Relaxed point defects in Nb24O25 (Pm-3m)

Each is one defect in a periodic cell, named by the atoms that it adds and removes. Nearby atoms may have rearranged, and its site needn't be the most stable one. Unless it was free, the lattice is the bulk crystal's, which may come from another functional.

One O vacancy (Nb48O49), relaxed in r2SCAN:
97
Lattice="8.4622 8.4622 0 8.4622 0 8.4622 -16.9244 -16.9244 -16.9244" pbc="T T T"
O -12.701 -14.806 -14.806
Nb -12.693 -12.693 -14.777
O -10.581 -12.685 -14.806
Nb -8.462 -8.462 -14.829
Nb -12.693 -14.777 -12.693
O -10.581 -14.806 -12.685
Nb -10.61 -12.693 -12.693
O -10.581 -10.581 -12.701
Nb -8.462 -10.568 -12.68
Nb -6.356 -8.462 -12.68
O -6.343 -6.343 -12.701
Nb -8.462 -8.462 -10.793
O -10.581 -12.701 -10.581
Nb -8.462 -12.68 -10.568
O -8.462 -10.569 -10.569
O -6.356 -8.462 -10.569
Nb -4.244 -8.462 -10.568
O -4.223 -6.343 -10.581
Nb -4.231 -4.231 -10.61
Nb -8.462 -14.829 -8.462
Nb -6.356 -12.68 -8.462
Nb -8.462 -10.793 -8.462
O -6.356 -10.569 -8.462
Nb -4.244 -10.568 -8.462
O -8.462 -8.462 -8.462
Nb -6.131 -8.462 -8.462
Nb -2.096 -8.462 -8.462
O -6.356 -6.356 -8.462
Nb -4.244 -6.356 -8.462
O -2.121 -6.341 -8.462
Nb -2.106 -4.218 -8.462
O -2.107 -2.107 -8.462
O -6.356 -8.462 -6.356
Nb -4.244 -8.462 -6.356
Nb 0 -4.218 -6.356
O 0 -2.107 -6.356
O -6.343 -12.701 -6.343
O -4.223 -10.581 -6.343
O -2.121 -8.462 -6.341
O -4.223 -6.343 -6.343
O 0 -6.341 -6.341
Nb -4.231 -4.231 -6.314
O -2.119 -4.239 -6.343
Nb 0 0 -6.131
Nb -4.231 -10.61 -4.231
Nb -2.106 -8.462 -4.218
Nb 0 -6.356 -4.218
Nb -4.231 -6.314 -4.231
O -2.119 -6.343 -4.239
Nb -2.148 -4.231 -4.231
Nb 2.148 -4.231 -4.231
O -2.119 -2.119 -4.223
Nb 0 -2.106 -4.244
O 2.119 -2.119 -4.223
Nb 2.106 0 -4.244
O 2.119 2.119 -4.223
O -2.107 -8.462 -2.107
O 0 -6.356 -2.107
O -2.119 -4.223 -2.119
Nb 0 -4.244 -2.106
O 2.119 -4.223 -2.119
O 0 -2.121 -2.121
O 4.223 -2.119 -2.119
Nb 0 0 -2.096
O 2.121 0 -2.121
Nb 4.244 0 -2.106
O 4.223 2.119 -2.119
Nb 4.231 4.231 -2.148
Nb 0 -6.131 0
Nb 2.106 -4.244 0
Nb 0 -2.096 0
O 2.121 -2.121 0
Nb 4.244 -2.106 0
Nb 2.096 0 0
Nb 6.131 0 0
O 2.121 2.121 0
Nb 4.244 2.106 0
O 6.356 2.107 0
Nb 6.356 4.218 0
O 6.341 6.341 0
O 2.119 -4.223 2.119
O 4.223 -2.119 2.119
O 2.121 0 2.121
Nb 4.244 0 2.106
O 6.356 0 2.107
O 8.462 2.107 2.107
Nb 8.462 4.218 2.106
O 8.462 6.341 2.121
Nb 4.231 -2.148 4.231
Nb 6.356 0 4.218
Nb 8.462 2.106 4.218
Nb 10.61 4.231 4.231
O 10.581 6.343 4.223
O 6.341 0 6.341
O 8.462 2.121 6.341
O 10.581 4.223 6.343
O 12.701 6.343 6.343
